Relaxed structures: Fm-3m Ca(111) on Pnma LaYO3(110)

9 cells of Ca(111) on 2 of LaYO3(110), with [1-10] along [001]; the film is strained by +2.3% and −0.4% in the plane and −0.2% along its normal. The learned potential PET-MAD placed the film on the substrate, for up to three pairs of terminations. DFT then relaxed up to 6 Å on each side of the interface, with the rest of the substrate held and the rest of the film rigid, and the same atoms of each slab alone.

The interface (Ca36La32O96Y32), relaxed in r2SCAN+rVV10:
196
Lattice="-11.7352 0 0 -5.8676 -10.437 0 0 0 44.8" pbc="T T F"
La -11.734 -10.031 6.846
La -5.867 -10.031 6.846
O -10.756 -1.632 7.169
O -4.888 -1.632 7.169
O -13.873 -10.361 7.253
O -8.005 -10.361 7.253
O -12.489 -7.856 7.532
O -6.622 -7.856 7.532
Y -14.487 -8.408 8.224
Y -8.62 -8.408 8.224
Y -11.678 -3.231 8.261
Y -5.811 -3.231 8.261
O -16.387 -9.637 8.774
O -10.52 -9.637 8.774
La -9.005 -1.242 9.005
La -3.137 -1.242 9.005
O -15.405 -6.634 9.112
O -9.538 -6.634 9.112
O -12.652 -4.825 9.424
O -6.785 -4.825 9.424
O -9.985 -3.404 9.485
O -4.117 -3.404 9.485
La -11.731 -6.997 9.577
La -5.863 -6.997 9.577
O -12.551 -1.786 9.594
O -6.683 -1.786 9.594
O -13.568 -9.122 10.011
O -7.701 -9.122 10.011
Y -8.749 -5.037 10.475
Y -2.882 -5.037 10.475
Y -11.741 -10.291 10.64
Y -5.874 -10.291 10.64
O -9.935 -0.982 11.196
O -4.068 -0.982 11.196
O -10.996 -8.359 11.549
O -5.128 -8.359 11.549
La -11.634 -3.218 11.603
La -5.766 -3.218 11.603
O -13.558 -6.596 11.77
O -7.69 -6.596 11.77
O -10.533 -5.271 11.905
O -4.665 -5.271 11.905
La -14.589 -8.676 12.092
La -8.722 -8.676 12.092
O -8.036 -3.546 12.114
O -2.169 -3.546 12.114
O -6.994 -0.435 12.43
O -1.126 -0.435 12.43
Y -11.735 -6.817 13.047
Y -5.868 -6.817 13.047
Y -8.801 -1.598 13.047
Y -2.934 -1.598 13.047
O -10.609 -2.761 13.664
O -4.741 -2.761 13.664
O -15.433 -10.098 13.986
O -9.565 -10.098 13.986
La -8.895 -4.915 14.036
La -3.027 -4.915 14.036
O -12.861 -8.376 14.217
O -6.994 -8.376 14.217
O -9.928 -7.026 14.346
O -4.06 -7.026 14.346
La -5.961 -0.049 14.527
La -0.093 -0.049 14.527
O -12.499 -5.303 14.578
O -6.631 -5.303 14.578
O -7.675 -2.203 14.9
O -1.808 -2.203 14.9
Y -14.669 -8.584 15.517
Y -8.801 -8.584 15.517
Y -11.735 -3.366 15.517
Y -5.868 -3.366 15.517
O -9.928 -4.528 16.133
O -4.06 -4.528 16.133
La -11.642 -6.683 16.506
La -5.774 -6.683 16.506
O -10.972 -1.429 16.456
O -5.104 -1.429 16.456
O -13.543 -10.143 16.687
O -7.675 -10.143 16.687
O -16.477 -8.793 16.816
O -10.609 -8.793 16.816
O -13.905 -7.071 17.047
O -8.038 -7.071 17.047
La -8.708 -1.816 16.997
La -2.841 -1.816 16.997
O -12.861 -3.971 17.37
O -6.994 -3.971 17.37
Y -11.735 -10.352 17.987
Y -5.868 -10.352 17.987
Y -8.801 -5.134 17.987
Y -2.934 -5.134 17.987
O -10.609 -6.296 18.603
O -4.741 -6.296 18.603
O -9.565 -3.197 18.926
O -3.697 -3.197 18.926
La -14.762 -8.451 18.976
La -8.895 -8.451 18.976
O -6.994 -1.474 19.157
O -1.126 -1.474 19.157
O -9.928 -0.124 19.286
O -4.06 -0.124 19.286
O -12.499 -8.839 19.517
O -6.631 -8.839 19.517
La -11.828 -3.584 19.467
La -5.961 -3.584 19.467
O -13.543 -5.739 19.84
O -7.675 -5.739 19.84
Y -11.735 -6.901 20.456
Y -5.868 -6.901 20.456
Y -8.801 -1.683 20.456
Y -2.934 -1.683 20.456
O -15.833 -8.096 21.088
O -9.927 -8.035 21.089
O -10.947 -4.955 21.401
O -5.097 -5.013 21.45
La -11.64 -10.272 21.459
La -5.803 -10.205 21.512
O -7.579 -3.252 21.551
O -13.427 -3.204 21.595
O -4.75 -1.911 21.741
O -10.554 -1.82 21.84
La -8.69 -5.26 21.92
O -2.206 -0.126 21.938
La -14.537 -5.249 21.953
O -8.071 -0.164 21.96
O -6.944 -7.65 22.272
O -12.813 -7.509 22.325
Y -14.603 -8.646 22.803
Y -8.824 -8.649 22.868
Y -11.674 -3.477 23.035
Y -5.837 -3.485 23.032
O -10.563 -9.847 23.579
O -16.378 -9.718 23.783
O -9.623 -3.752 23.885
O -3.787 -3.735 23.897
La -8.945 -1.48 23.872
La -2.925 -1.516 23.893
O -7.03 -5.188 23.974
O -12.897 -5.087 23.975
O -15.343 -6.87 24.13
O -6.765 -1.87 24.244
La -5.922 -7.259 24.317
O -9.496 -6.919 24.3
O -12.373 -1.774 24.293
O -13.415 -9.308 24.609
La -11.903 -7.198 24.557
O -7.559 -9.328 24.653
Y -14.574 -5.087 25.334
Y -8.685 -5.096 25.345
Y -5.848 -0.199 25.31
Y -11.752 -0.106 25.51
O -3.908 -0.976 25.958
La -14.815 -8.615 26.258
La -8.912 -8.737 26.412
O -13.508 -6.695 26.434
O -11.186 -8.73 26.457
O -5.434 -8.383 26.538
O -9.818 -0.537 26.605
O -8.124 -6.546 26.952
Ca -4.168 -2.394 27.659
Ca -6.075 -6.617 27.939
Ca -8.431 -1.848 27.861
Ca -11.946 -2.882 28.181
Ca -13.736 -5.987 28.546
Ca -16.567 -9.814 28.624
Ca -11.796 -9.188 28.59
Ca -9.416 -5.824 28.701
Ca -8.088 -10.405 29.456
Ca -6.224 -3.82 31.195
Ca -8.135 -0.207 31.529
Ca -4.159 -7.253 31.555
Ca -10.069 -3.631 31.619
Ca -2.281 -3.582 31.552
Ca -8 -7.386 31.715
Ca -11.902 -7.1 31.742
Ca -4.429 -0.353 31.942
Ca -11.861 -0.361 32.051
Ca -13.952 -8.458 34.878
Ca -10.04 -8.458 34.878
Ca -6.128 -8.458 34.878
Ca -11.996 -4.979 34.878
Ca -8.084 -4.979 34.878
Ca -4.172 -4.979 34.878
Ca -10.04 -1.5 34.878
Ca -6.128 -1.5 34.878
Ca -2.216 -1.5 34.878
Ca -15.908 -9.675 37.983
Ca -11.996 -9.675 37.983
Ca -8.084 -9.675 37.983
Ca -13.952 -6.196 37.983
Ca -10.04 -6.196 37.983
Ca -6.129 -6.196 37.983
Ca -11.996 -2.716 37.983
Ca -8.084 -2.716 37.983
Ca -4.173 -2.716 37.983

The strained slab of Fm-3m Ca(111) alone (Ca36), relaxed in r2SCAN+rVV10:
36
Lattice="-11.7352 0 0 -5.8676 -10.437 0 0 0 22.4" pbc="T T F"
Ca -15.889 -9.509 6.503
Ca -11.977 -9.509 6.503
Ca -8.065 -9.509 6.503
Ca -13.933 -6.03 6.503
Ca -10.021 -6.03 6.503
Ca -6.109 -6.03 6.503
Ca -11.977 -2.551 6.503
Ca -8.065 -2.551 6.503
Ca -4.153 -2.551 6.503
Ca -11.977 -7.248 9.61
Ca -8.065 -7.248 9.61
Ca -4.153 -7.248 9.61
Ca -10.021 -3.769 9.61
Ca -6.109 -3.769 9.61
Ca -2.197 -3.769 9.61
Ca -8.065 -0.29 9.61
Ca -4.153 -0.29 9.61
Ca -0.241 -0.29 9.61
Ca -13.934 -8.462 12.792
Ca -10.022 -8.462 12.792
Ca -6.11 -8.462 12.792
Ca -11.978 -4.983 12.792
Ca -8.066 -4.983 12.792
Ca -4.154 -4.983 12.792
Ca -10.022 -1.504 12.792
Ca -6.11 -1.504 12.792
Ca -2.198 -1.504 12.792
Ca -15.89 -9.678 15.897
Ca -11.978 -9.678 15.897
Ca -8.066 -9.678 15.897
Ca -13.934 -6.199 15.897
Ca -10.022 -6.199 15.897
Ca -6.11 -6.199 15.897
Ca -11.978 -2.72 15.897
Ca -8.066 -2.72 15.897
Ca -4.154 -2.72 15.897
